Relaxed structures from a DFT study of an adatom of N on free-standing monolayer phosphorene

They can include metastable forms and reference structures, such as a clean host or a free molecule. Learned potentials proposed many of the starting structures, and made any amorphous part.

A slab (NP144, net moment 1 μB), relaxed in HSE06:
145
Lattice="19.7035 0 0 0 27.4992 0 0 0 18" pbc="T T F"
P 8.198 2.753 7.477
P 11.481 2.759 7.495
P 9.837 4.228 7.503
P 8.188 7.302 7.536
P 11.476 7.317 7.521
P 6.533 8.756 7.542
P 9.826 8.778 7.519
P 13.121 8.788 7.518
P 1.633 11.867 7.545
P 4.913 11.873 7.531
P 8.198 11.88 7.517
P 11.485 11.882 7.514
P 14.775 11.875 7.524
P 18.058 11.868 7.542
P 3.271 13.34 7.537
P 6.554 13.346 7.524
P 13.134 13.346 7.522
P 16.42 13.342 7.534
P 19.698 13.338 7.542
P 9.841 13.351 7.517
P 4.922 16.455 7.54
P 8.211 16.452 7.531
P 11.502 16.452 7.534
P 14.787 16.456 7.545
P 6.567 17.92 7.543
P 9.857 17.918 7.539
P 13.144 17.923 7.549
P 8.224 20.993 7.537
P 11.521 21.007 7.549
P 6.583 22.465 7.537
P 9.868 22.464 7.53
P 4.951 25.55 7.527
P 8.234 25.547 7.484
P 11.519 25.556 7.504
P 6.597 27.021 7.481
P 9.872 27.022 7.451
P 13.142 27.046 7.53
P 4.92 2.712 7.609
P 14.747 2.732 7.642
P 6.538 4.207 7.553
P 13.13 4.222 7.564
P 1.619 7.246 7.645
P 4.9 7.273 7.587
P 14.759 7.309 7.554
P 18.058 7.259 7.625
P 3.25 8.727 7.584
P 16.429 8.746 7.566
P 19.696 8.729 7.594
P 1.639 16.458 7.551
P 18.066 16.459 7.554
P 0.001 17.929 7.572
P 3.282 17.925 7.559
P 16.427 17.929 7.566
P 1.636 21.045 7.597
P 4.923 21.014 7.561
P 14.81 21.038 7.586
P 18.078 21.056 7.612
P 0.009 22.527 7.642
P 3.29 22.495 7.594
P 13.155 22.489 7.566
P 16.44 22.523 7.631
P 14.818 25.613 7.609
P 3.343 27.059 7.602
P 3.221 4.117 7.719
P 16.411 4.173 7.715
P 1.647 25.65 7.671
P 16.415 27.138 7.726
P 18.078 25.696 7.761
P 1.635 2.599 7.891
P 19.68 4.052 7.909
P 0.03 27.121 7.885
P 17.982 2.663 7.985
P 9.85 0.391 9.512
P 8.251 1.863 9.525
P 11.435 1.876 9.547
P 6.677 0.366 9.552
P 13.023 0.39 9.595
P 6.573 5.01 9.638
P 9.838 5.023 9.593
P 13.1 5.053 9.639
P 8.201 6.49 9.616
P 11.457 6.511 9.605
P 14.716 6.553 9.649
P 3.275 9.595 9.643
P 6.556 9.595 9.612
P 9.838 9.599 9.596
P 13.117 9.601 9.597
P 16.405 9.595 9.631
P 1.633 11.062 9.629
P 4.916 11.063 9.612
P 8.196 11.065 9.596
P 11.477 11.069 9.593
P 14.764 11.063 9.604
P 18.049 11.063 9.626
P -0.002 14.156 9.621
P 3.282 14.158 9.615
P 6.565 14.159 9.604
P 9.848 14.158 9.599
P 13.133 14.154 9.604
P 16.417 14.154 9.615
P 1.64 15.625 9.623
P 4.924 15.627 9.614
P 8.207 15.627 9.606
P 11.493 15.624 9.607
P 14.776 15.623 9.617
P 18.059 15.623 9.625
P 3.293 18.728 9.643
P 6.577 18.724 9.625
P 9.861 18.723 9.622
P 13.143 18.727 9.633
P 4.937 20.195 9.638
P 8.221 20.192 9.621
P 11.502 20.195 9.629
P 6.606 23.288 9.611
P 9.867 23.294 9.603
P 13.132 23.306 9.644
P 4.976 24.76 9.619
P 8.235 24.766 9.58
P 11.493 24.773 9.598
P 3.54 0.299 9.695
P 5.077 1.831 9.655
P 14.598 1.876 9.707
P 4.935 6.483 9.676
P 18.026 6.522 9.734
P 19.692 9.597 9.652
P 0.007 18.729 9.658
P 16.425 18.729 9.652
P 1.651 20.197 9.663
P 14.783 20.198 9.656
P 18.069 20.197 9.674
P 0.023 23.322 9.735
P 3.329 23.296 9.678
P 16.411 23.313 9.722
P 1.689 24.767 9.719
P 14.765 24.783 9.684
P 16.208 0.417 9.812
P 3.287 5.024 9.76
P 16.348 5.091 9.755
P 1.647 6.503 9.755
P 18.065 24.777 9.79
P 19.681 5.057 9.89
P 0.329 0.316 10.037
P 1.964 1.754 9.953
P 17.586 2.098 10.154
N 18.996 1.389 10.549

A slab (NP144, net moment 1 μB), relaxed in HSE06:
145
Lattice="19.7035 0 0 0 27.4992 0 0 0 18" pbc="T T F"
P 1.666 25.661 7.478
P 4.968 25.63 7.747
P 18.057 25.651 7.73
P 3.334 27.111 7.746
P 9.829 22.493 7.849
P 13.116 22.484 7.821
P 16.402 22.476 7.806
P 19.679 22.472 7.807
P 8.24 25.618 7.793
P 11.511 25.623 7.795
P 14.788 25.647 7.786
P 0.035 27.1 7.772
P 6.614 27.102 7.765
P 9.875 27.094 7.795
P 13.14 27.107 7.808
P 16.423 27.133 7.816
P 4.936 2.741 7.888
P 14.791 2.734 7.928
P 8.22 2.761 7.863
P 11.508 2.752 7.886
P 6.568 4.225 7.928
P 9.867 4.225 7.923
P 9.831 17.923 7.949
P 13.118 17.913 7.935
P 16.405 17.91 7.935
P 1.653 21.05 7.906
P 8.174 21.036 7.901
P 11.468 21.017 7.868
P 14.756 21.01 7.853
P 18.039 20.997 7.85
P 6.549 22.528 7.898
P 18.055 2.668 8.045
P 0.013 4.104 8.046
P 3.237 4.135 8.012
P 13.157 4.21 7.954
P 16.442 4.187 7.992
P 4.915 7.278 8.022
P 8.206 7.296 8.006
P 11.494 7.299 8.007
P 14.78 7.284 8.028
P 18.063 7.264 8.047
P -0.001 8.732 8.049
P 3.269 8.739 8.04
P 16.429 8.742 8.04
P 6.554 8.753 8.023
P 9.849 8.765 8.018
P 13.141 8.761 8.024
P 1.633 11.86 8.026
P 4.914 11.864 8.023
P 8.197 11.866 8.017
P 11.483 11.867 8.016
P 14.77 11.863 8.019
P 18.055 11.86 8.024
P 3.272 13.331 8.015
P 6.554 13.334 8.011
P 9.839 13.335 8.005
P 13.127 13.333 8.005
P 16.413 13.33 8.007
P 19.695 13.329 8.013
P 11.471 16.45 7.964
P 14.761 16.443 7.959
P 18.051 16.446 7.964
P 1.635 16.456 7.977
P 4.909 16.458 7.984
P 8.184 16.461 7.975
P 3.271 17.93 7.971
P 6.543 17.933 7.965
P 19.692 17.918 7.952
P 4.876 21.1 7.964
P 3.238 22.575 7.966
P 1.632 2.615 8.064
P 1.637 7.261 8.051
P 1.526 24.904 9.562
P 18.03 24.844 9.811
P 3.398 0.306 9.889
P 6.62 0.384 9.858
P 9.869 0.397 9.881
P 13.133 0.385 9.902
P 16.422 0.362 9.935
P 4.972 1.823 9.912
P 8.236 1.863 9.906
P 11.504 1.861 9.932
P 13.135 23.342 9.882
P 6.56 23.404 9.946
P 9.85 23.355 9.909
P 16.414 23.354 9.861
P 19.657 23.361 9.85
P 8.229 24.845 9.892
P 11.5 24.813 9.878
P 14.771 24.814 9.86
P 4.964 24.93 9.866
P 14.785 1.831 9.972
P 6.575 4.964 10.034
P 9.855 4.974 10.028
P 14.765 15.652 10.049
P 3.26 18.789 10.035
P 6.547 18.792 10.029
P 9.835 18.783 10.01
P 13.12 18.778 9.995
P 16.4 18.778 9.993
P 19.68 18.781 10.011
P 11.48 20.25 9.967
P 14.76 20.248 9.954
P 18.039 20.249 9.954
P 1.615 20.255 9.992
P 4.902 20.262 10.033
P 8.194 20.256 9.993
P 3.252 23.546 10.019
P 0.284 27.429 9.972
P 1.709 1.676 10.107
P 18.074 1.791 10.072
P 0.002 4.942 10.116
P 3.291 4.947 10.093
P 13.133 4.975 10.053
P 16.411 4.961 10.085
P 1.645 6.416 10.122
P 4.927 6.425 10.086
P 8.211 6.441 10.068
P 11.493 6.446 10.072
P 14.776 6.443 10.096
P 18.065 6.419 10.116
P 3.277 9.574 10.113
P 6.56 9.575 10.101
P 9.846 9.58 10.097
P 13.13 9.581 10.101
P 16.415 9.578 10.113
P 19.697 9.575 10.119
P 1.635 11.044 10.107
P 4.918 11.045 10.102
P 8.201 11.047 10.096
P 14.773 11.049 10.1
P 18.057 11.047 10.106
P 11.487 11.051 10.096
P 3.27 14.18 10.082
P 6.555 14.18 10.079
P 9.837 14.184 10.072
P 13.122 14.183 10.07
P 16.407 14.182 10.072
P 19.69 14.181 10.078
P 4.913 15.649 10.066
P 1.629 15.65 10.061
P 8.194 15.653 10.059
P 11.48 15.653 10.051
P 18.049 15.651 10.053
N 1.187 26.137 10.522

A slab (NP144, charge -1), relaxed in HSE06:
145
Lattice="19.7035 0 0 0 27.4992 0 0 0 18" pbc="T T F"
P -0.002 27.015 7.459
P 1.646 2.73 7.694
P 4.926 2.721 7.702
P 8.21 2.719 7.703
P 11.495 2.716 7.721
P 3.291 4.201 7.718
P 6.57 4.191 7.719
P 9.855 4.187 7.73
P 4.937 20.919 7.707
P 8.206 20.986 7.72
P 11.498 20.992 7.712
P 14.797 21.007 7.74
P 6.549 22.43 7.687
P 9.847 22.453 7.682
P 13.138 22.462 7.691
P 4.899 25.59 7.734
P 8.181 25.625 7.661
P 11.462 25.632 7.664
P 14.737 25.624 7.676
P 18.013 25.599 7.717
P 3.254 27.05 7.71
P 6.526 27.078 7.69
P 9.819 27.099 7.678
P 13.104 27.1 7.688
P 16.39 27.086 7.68
P 14.775 2.691 7.763
P 18.076 2.663 7.82
P 16.437 4.136 7.797
P 13.146 4.175 7.755
P 19.681 4.168 7.757
P 1.644 7.286 7.767
P 4.929 7.293 7.752
P 8.215 7.293 7.751
P 11.501 7.286 7.762
P 14.788 7.278 7.775
P 18.063 7.279 7.781
P 13.148 8.75 7.772
P -0.001 8.751 7.774
P 3.284 8.758 7.764
P 6.572 8.762 7.759
P 9.861 8.758 7.762
P 16.426 8.75 7.779
P 1.647 11.878 7.783
P 4.927 11.876 7.776
P 8.214 11.871 7.774
P 11.505 11.866 7.775
P 14.791 11.869 7.781
P 18.072 11.874 7.786
P 0.006 13.347 7.786
P 3.287 13.347 7.781
P 6.572 13.342 7.775
P 9.862 13.334 7.776
P 13.148 13.335 7.777
P 16.43 13.341 7.784
P 8.216 16.422 7.773
P 11.509 16.431 7.773
P 1.642 16.481 7.804
P 4.917 16.466 7.788
P 14.803 16.455 7.785
P 18.083 16.475 7.803
P 3.283 17.948 7.796
P 6.583 17.907 7.77
P 9.859 17.891 7.755
P 13.147 17.905 7.767
P 16.438 17.935 7.788
P 0.008 17.957 7.815
P 1.608 21.112 7.834
P 18.139 21.134 7.845
P 3.338 22.464 7.773
P 16.419 22.501 7.753
P 1.609 25.589 7.947
P 0.037 22.658 7.961
P 0.037 0.368 9.506
P 6.535 23.309 9.746
P 9.828 23.32 9.736
P 13.097 23.33 9.748
P 8.176 24.765 9.72
P 11.456 24.788 9.731
P 16.371 0.331 9.781
P 3.297 0.408 9.761
P 6.557 0.405 9.766
P 9.829 0.403 9.762
P 13.102 0.387 9.779
P 14.761 1.837 9.821
P 1.658 1.883 9.753
P 4.927 1.886 9.774
P 8.195 1.876 9.771
P 11.473 1.867 9.785
P 0.009 4.98 9.835
P 3.291 4.982 9.809
P 6.572 4.985 9.807
P 9.851 4.986 9.816
P 13.134 4.983 9.836
P 14.78 6.448 9.849
P 1.65 6.452 9.838
P 4.931 6.454 9.822
P 8.211 6.457 9.822
P 11.493 6.454 9.834
P 3.29 9.574 9.844
P 6.572 9.574 9.84
P 9.857 9.573 9.842
P 13.144 9.571 9.849
P 4.931 11.043 9.85
P 8.215 11.043 9.848
P 11.502 11.04 9.849
P 6.579 18.733 9.841
P 9.86 18.735 9.821
P 13.141 18.746 9.833
P 4.953 20.227 9.818
P 8.22 20.202 9.812
P 11.495 20.207 9.803
P 14.776 20.223 9.828
P 3.214 23.31 9.768
P 16.364 23.36 9.797
P 4.859 24.72 9.791
P 14.717 24.804 9.753
P 17.942 24.872 9.844
P 18.043 1.769 9.893
P 16.424 4.978 9.863
P 18.068 6.448 9.854
P 0.007 9.574 9.851
P 16.427 9.574 9.855
P 1.648 11.043 9.856
P 14.784 11.042 9.856
P 18.069 11.043 9.859
P 9.863 14.148 9.855
P 0.009 14.169 9.865
P 3.29 14.168 9.86
P 6.57 14.162 9.853
P 13.149 14.158 9.854
P 16.431 14.163 9.861
P 1.65 15.64 9.875
P 4.932 15.637 9.863
P 8.222 15.62 9.854
P 11.503 15.621 9.854
P 14.789 15.63 9.86
P 18.07 15.636 9.874
P 0.013 18.787 9.893
P 3.29 18.78 9.871
P 16.433 18.773 9.858
P 1.656 20.263 9.901
P 18.067 20.252 9.897
P 19.681 23.549 10.034
P 1.322 25.423 10.172
N 0.262 26.687 10.541

A slab (NP144, charge +1), relaxed in rev-vdW-DF2:
145
Lattice="19.8523 0 0 0 27.2467 0 0 0 18" pbc="T T F"
P 1.668 25.38 7.508
P 19.838 26.844 7.509
P 18.159 25.344 7.732
P 3.348 26.879 7.733
P 14.845 25.344 7.835
P 5 25.373 7.827
P 16.507 26.85 7.826
P 6.661 26.88 7.837
P 5.009 2.735 7.923
P 16.498 22.241 7.919
P 8.29 25.361 7.912
P 11.571 25.359 7.905
P 9.936 26.865 7.906
P 13.217 26.863 7.911
P 1.705 2.709 7.967
P 8.329 2.717 7.962
P 11.643 2.682 8.021
P 3.345 4.222 8.026
P 6.674 4.22 8.021
P 14.833 20.757 8.017
P 18.162 20.754 8.022
P 9.863 22.295 8.019
P 13.178 22.26 7.959
P 19.801 22.268 7.964
P 14.946 2.61 8.108
P 13.324 4.148 8.119
P 19.849 4.12 8.123
P 10 4.196 8.058
P 8.183 20.828 8.116
P 11.507 20.78 8.054
P 1.658 20.857 8.12
P 6.561 22.366 8.106
P 18.303 2.526 8.202
P 16.654 4.025 8.226
P 1.67 7.202 8.21
P 4.987 7.215 8.18
P 8.305 7.209 8.182
P 11.621 7.192 8.207
P 14.935 7.176 8.232
P 18.216 7.183 8.244
P 0.009 8.683 8.243
P 3.322 8.698 8.221
P 6.647 8.704 8.215
P 9.967 8.692 8.226
P 13.281 8.673 8.245
P 1.646 16.292 8.24
P 8.225 16.302 8.242
P 11.539 16.283 8.223
P 14.86 16.271 8.211
P 18.184 16.277 8.217
P 3.291 17.792 8.241
P 6.572 17.8 8.229
P 9.886 17.783 8.204
P 13.202 17.766 8.178
P 16.519 17.76 8.176
P 19.837 17.773 8.205
P 4.853 20.952 8.224
P 3.203 22.451 8.201
P 16.571 8.681 8.256
P 1.655 11.741 8.271
P 4.964 11.741 8.268
P 8.273 11.74 8.268
P 11.582 11.741 8.268
P 14.889 11.741 8.273
P 18.198 11.741 8.275
P 0 13.233 8.27
P 3.308 13.233 8.274
P 6.617 13.234 8.273
P 9.925 13.234 8.268
P 13.233 13.234 8.266
P 16.543 13.233 8.267
P 4.935 16.295 8.254
P 0.265 0.17 9.669
P 1.389 24.806 9.668
P 3.386 0.314 9.909
P 18.12 24.661 9.908
P 16.532 0.146 10.023
P 6.659 0.374 9.976
P 9.942 0.362 10.046
P 1.749 1.806 10.039
P 4.996 1.838 9.998
P 16.51 23.137 9.995
P 19.758 23.169 10.037
P 11.565 24.613 10.045
P 14.848 24.601 9.973
P 4.975 24.828 10.023
P 13.236 0.29 10.078
P 11.618 1.828 10.116
P 8.303 1.867 10.056
P 9.889 23.147 10.114
P 13.204 23.108 10.053
P 8.271 24.686 10.078
P 14.944 1.728 10.18
P 3.351 4.863 10.198
P 6.653 4.864 10.191
P 9.963 4.86 10.222
P 11.544 20.115 10.218
P 14.854 20.111 10.187
P 18.155 20.112 10.193
P 6.563 23.247 10.179
P 18.322 1.462 10.279
P 13.277 4.847 10.271
P 16.598 4.835 10.342
P 0.05 4.851 10.267
P 11.622 6.349 10.308
P 14.939 6.332 10.337
P 18.244 6.34 10.349
P 1.696 6.353 10.306
P 5.001 6.36 10.274
P 8.308 6.357 10.279
P 3.262 18.635 10.346
P 6.568 18.643 10.334
P 9.885 18.626 10.304
P 13.199 18.619 10.274
P 16.506 18.616 10.269
P 19.81 18.623 10.301
P 1.604 20.124 10.263
P 4.909 20.14 10.34
P 8.23 20.128 10.268
P 3.184 23.513 10.279
P 0.012 9.449 10.373
P 3.321 9.442 10.359
P 6.633 9.438 10.356
P 9.944 9.439 10.363
P 13.255 9.444 10.376
P 16.557 9.453 10.384
P 1.667 10.94 10.387
P 4.977 10.935 10.382
P 8.287 10.934 10.383
P 11.596 10.937 10.386
P 14.9 10.948 10.394
P 18.211 10.947 10.394
P 3.296 14.03 10.393
P 6.607 14.029 10.393
P 9.911 14.04 10.384
P 13.22 14.042 10.381
P 16.53 14.042 10.38
P 19.839 14.036 10.386
P 1.642 15.528 10.371
P 4.95 15.523 10.382
P 8.252 15.533 10.374
P 11.563 15.538 10.36
P 14.874 15.538 10.352
P 18.186 15.535 10.356
N 0.827 26.111 10.492

A slab (NP144, net moment 1 μB), relaxed in rev-vdW-DF2:
145
Lattice="19.8523 0 0 0 27.2467 0 0 0 18" pbc="T T F"
P 19.832 26.82 7.459
P 18.152 25.347 7.732
P 1.614 25.352 7.743
P 14.848 25.362 7.74
P 3.305 26.83 7.71
P 16.509 26.857 7.738
P 1.672 2.705 7.804
P 4.97 2.697 7.806
P 8.282 2.691 7.814
P 11.594 2.685 7.836
P 9.908 22.268 7.833
P 13.219 22.258 7.814
P 16.527 22.274 7.839
P 4.957 25.329 7.776
P 8.266 25.358 7.764
P 11.559 25.37 7.757
P 6.603 26.842 7.758
P 9.909 26.865 7.765
P 13.207 26.87 7.768
P 18.231 2.615 7.946
P 14.9 2.654 7.882
P 16.579 4.115 7.948
P 3.326 4.205 7.851
P 6.629 4.188 7.86
P 9.941 4.184 7.871
P 13.261 4.168 7.899
P 19.837 4.157 7.897
P 4.935 20.807 7.942
P 8.247 20.783 7.902
P 11.561 20.769 7.874
P 14.882 20.767 7.88
P 6.6 22.283 7.872
P 1.657 7.214 7.975
P 4.97 7.221 7.957
P 8.279 7.218 7.957
P 11.592 7.209 7.969
P 14.906 7.2 7.984
P 18.2 7.206 7.991
P -0.001 8.701 8.001
P 3.31 8.709 7.99
P 6.625 8.713 7.986
P 9.939 8.705 7.99
P 13.251 8.695 8
P 16.551 8.701 8.007
P 1.654 11.749 8.036
P 4.961 11.748 8.029
P 8.271 11.746 8.026
P 11.584 11.744 8.026
P 14.894 11.745 8.033
P 18.201 11.748 8.038
P 0.001 13.242 8.037
P 3.307 13.242 8.034
P 6.616 13.24 8.03
P 9.928 13.236 8.027
P 13.239 13.236 8.028
P 16.547 13.239 8.035
P 1.649 16.299 8.033
P 4.946 16.291 8.024
P 8.256 16.273 8.007
P 11.574 16.265 8.001
P 14.895 16.276 8.007
P 18.205 16.29 8.024
P 3.3 17.793 8.017
P 6.605 17.776 7.999
P 9.917 17.757 7.976
P 13.23 17.757 7.974
P 16.547 17.775 7.991
P 19.85 17.792 8.019
P 18.23 20.843 7.953
P 1.637 20.885 7.988
P 3.304 22.355 7.991
P 19.849 22.389 8
P 0.107 0.318 9.584
P 3.33 0.334 9.843
P 13.214 0.345 9.916
P 16.506 0.267 9.901
P 6.621 0.365 9.886
P 9.917 0.37 9.901
P 4.963 1.846 9.906
P 1.704 1.86 9.896
P 8.267 1.863 9.917
P 11.577 1.855 9.94
P 9.914 23.114 9.929
P 13.204 23.109 9.909
P 16.496 23.139 9.918
P 4.961 24.623 9.934
P 8.274 24.612 9.899
P 11.561 24.6 9.887
P 14.838 24.604 9.872
P 18.09 24.675 9.915
P 14.893 1.813 9.976
P 0.017 4.886 10.037
P 3.322 4.891 10.006
P 6.625 4.891 10.011
P 9.931 4.89 10.021
P 13.242 4.885 10.044
P 11.571 20.075 10.028
P 14.875 20.084 10.035
P 6.614 23.138 9.968
P 1.371 25.018 9.98
P 18.217 1.694 10.053
P 16.559 4.879 10.076
P 1.667 6.384 10.078
P 4.973 6.387 10.059
P 8.278 6.386 10.061
P 11.588 6.382 10.075
P 14.902 6.374 10.093
P 18.212 6.377 10.097
P 0.004 9.456 10.134
P 3.313 9.455 10.127
P 6.622 9.455 10.124
P 9.931 9.454 10.126
P 13.241 9.454 10.133
P 16.547 9.459 10.139
P 4.967 10.949 10.146
P 8.276 10.95 10.144
P 11.586 10.949 10.145
P 9.924 14.021 10.148
P 13.235 14.026 10.149
P 8.269 15.518 10.14
P 11.577 15.518 10.136
P 14.888 15.522 10.141
P 3.298 18.611 10.127
P 6.609 18.588 10.108
P 9.919 18.581 10.082
P 13.226 18.584 10.079
P 16.534 18.597 10.097
P 19.843 18.609 10.13
P 1.643 20.109 10.111
P 4.962 20.096 10.088
P 8.267 20.077 10.052
P 18.183 20.099 10.089
P 3.304 23.169 10.069
P 19.779 23.252 10.102
P 1.659 10.95 10.153
P 14.892 10.952 10.153
P 18.203 10.952 10.157
P -0.001 14.028 10.16
P 3.306 14.026 10.158
P 6.614 14.024 10.152
P 16.543 14.027 10.155
P 1.653 15.523 10.16
P 4.96 15.52 10.152
P 18.196 15.523 10.154
N 0.437 26.302 10.541

A slab (NP144, charge -1), relaxed in rev-vdW-DF2:
145
Lattice="19.8523 0 0 0 27.2467 0 0 0 18" pbc="T T F"
P 8.266 2.711 7.318
P 9.924 4.202 7.342
P 8.261 7.224 7.33
P 11.575 7.225 7.33
P 6.595 8.704 7.331
P 9.918 8.718 7.316
P 13.24 8.708 7.325
P 1.646 11.728 7.32
P 4.952 11.737 7.302
P 8.266 11.746 7.289
P 11.581 11.745 7.289
P 14.897 11.735 7.304
P 18.199 11.727 7.321
P 3.295 13.227 7.302
P 6.606 13.234 7.287
P 9.924 13.238 7.281
P 13.243 13.232 7.291
P 16.551 13.227 7.307
P 19.849 13.224 7.313
P 1.647 16.288 7.307
P 4.955 16.282 7.291
P 8.274 16.276 7.281
P 11.592 16.28 7.287
P 14.903 16.287 7.302
P 18.202 16.29 7.313
P -0.001 17.787 7.32
P 3.302 17.78 7.304
P 6.617 17.769 7.288
P 9.932 17.769 7.289
P 13.246 17.778 7.302
P 16.552 17.786 7.319
P 4.958 20.806 7.325
P 8.28 20.798 7.316
P 11.603 20.813 7.332
P 6.623 22.29 7.33
P 9.937 22.292 7.332
P 8.273 25.312 7.341
P 9.931 26.803 7.318
P 4.962 2.691 7.413
P 11.577 2.709 7.352
P 6.603 4.196 7.366
P 13.242 4.192 7.406
P 18.198 7.146 7.433
P 1.638 7.152 7.436
P 4.95 7.195 7.369
P 14.887 7.198 7.368
P 19.842 8.647 7.399
P 3.277 8.664 7.372
P 16.564 8.663 7.378
P 1.634 20.85 7.376
P 14.92 20.851 7.373
P 18.208 20.866 7.398
P 3.311 22.316 7.366
P 13.249 22.321 7.371
P 0 22.367 7.431
P 16.56 22.363 7.436
P 4.953 25.324 7.405
P 11.596 25.319 7.367
P 6.62 26.805 7.35
P 13.236 26.824 7.417
P 14.862 2.667 7.507
P 3.271 4.146 7.476
P 14.931 25.374 7.484
P 3.333 26.849 7.508
P 1.664 2.596 7.602
P 19.819 4.033 7.648
P 16.577 4.08 7.595
P 1.619 25.435 7.597
P 16.537 26.923 7.611
P 18.233 25.485 7.656
P 18.179 2.553 7.865
P 0.02 26.965 7.868
P 9.902 0.385 9.423
P 8.292 1.883 9.422
P 6.614 9.499 9.447
P 9.92 9.503 9.435
P 13.227 9.497 9.444
P 4.956 10.986 9.436
P 8.266 10.994 9.422
P 11.577 10.993 9.42
P 14.887 10.983 9.438
P 0 14.012 9.436
P 3.307 14.013 9.424
P 6.615 14.013 9.41
P 9.927 14.011 9.406
P 13.237 14.009 9.415
P 16.545 14.01 9.431
P 1.653 15.505 9.431
P 4.961 15.506 9.416
P 8.272 15.503 9.406
P 11.583 15.502 9.41
P 14.891 15.502 9.425
P 18.198 15.503 9.436
P 3.312 18.532 9.438
P 6.622 18.522 9.42
P 9.932 18.521 9.421
P 13.242 18.529 9.436
P 4.971 20.017 9.444
P 8.278 20.012 9.435
P 11.584 20.016 9.447
P 6.684 0.386 9.456
P 13.113 0.379 9.528
P 5.082 1.889 9.523
P 11.51 1.882 9.459
P 6.63 4.97 9.491
P 9.917 4.979 9.468
P 13.207 4.995 9.52
P 4.976 6.46 9.506
P 8.27 6.471 9.463
P 11.556 6.482 9.466
P 14.853 6.499 9.514
P 3.306 9.49 9.479
P 16.538 9.488 9.487
P 19.847 9.487 9.502
P 1.649 10.979 9.457
P 18.193 10.979 9.459
P 0.005 18.535 9.459
P 16.549 18.535 9.457
P 1.66 20.027 9.486
P 14.892 20.024 9.479
P 18.203 20.027 9.501
P 3.345 23.015 9.512
P 6.641 23.033 9.466
P 9.928 23.044 9.464
P 13.222 23.056 9.509
P 4.99 24.52 9.52
P 8.28 24.536 9.468
P 11.567 24.546 9.493
P 3.496 0.377 9.62
P 14.698 1.892 9.62
P 3.329 4.961 9.585
P 18.184 6.45 9.592
P 1.666 6.452 9.59
P 0.015 23.06 9.59
P 16.532 23.061 9.59
P 14.87 24.554 9.59
P 16.331 0.435 9.736
P 1.869 1.84 9.727
P 0.003 4.96 9.703
P 16.488 5 9.663
P 1.709 24.512 9.664
P 18.197 24.551 9.708
P 0.374 0.227 10.146
P 17.828 2.054 10.145
N 19.028 1.143 10.719
